Relaxed structures from a DFT study of rutile TiO2; (110) film at -0.5% biaxial strain

They can include metastable forms, forms that only their symmetry keeps from distorting, and reference structures, such as a clean host or a free molecule. Many lattices were held, and may come from another functional. Learned potentials proposed many of the starting structures, and made any amorphous part.

A crystal, started in the rutile structure (TiO2), relaxed in PBEsol while clamped as a (110) film:
{"group": "Cmmm", "cell": {"a": 6.463, "b": 6.505, "c": 2.924}, "sites": [["O", "4h", 0.1958, 0.5, 0.5], ["O", "4i", 0, 0.1959, 0], ["Ti", "2b", 0, 0.5, 0], ["Ti", "2d", 0, 0, 0.5]]}

A crystal, started in the rutile structure (TiO2), relaxed in PBEsol while clamped as a (110) film:
{"group": "Imma", "cell": {"a": 6.463, "b": 11.698, "c": 6.514}, "sites": [["O", "4e", 0, 0.25, 0.3054], ["O", "4e", 0, 0.25, 0.6967], ["O", "8h", 0, 0.0005, 0.3041], ["O", "16j", 0.1958, 0.125, 0.9999], ["Ti", "4a", 0, 0, 0], ["Ti", "4e", 0, 0.25, 0.0122], ["Ti", "8h", 0, 0.1249, 0.5082]]}

A crystal, started in the rutile structure (TiO2), relaxed in r2SCAN+rVV10 while clamped as a (110) film:
{"group": "Imma", "cell": {"a": 6.45, "b": 11.743, "c": 6.495}, "sites": [["O", "4e", 0, 0.25, 0.3044], ["O", "4e", 0, 0.25, 0.6963], ["O", "8h", 0, 0.0001, 0.304], ["O", "16j", 0.1959, 0.125, 0], ["Ti", "4a", 0, 0, 0], ["Ti", "4e", 0, 0.25, 0.0043], ["Ti", "8h", 0, 0.125, 0.503]]}

A crystal, started in the rutile structure (TiO2), relaxed in LDA while clamped as a (110) film:
{"group": "Cmmm", "cell": {"a": 6.405, "b": 6.449, "c": 2.904}, "sites": [["O", "4h", 0.1963, 0.5, 0.5], ["O", "4i", 0, 0.1964, 0], ["Ti", "2b", 0, 0.5, 0], ["Ti", "2d", 0, 0, 0.5]]}
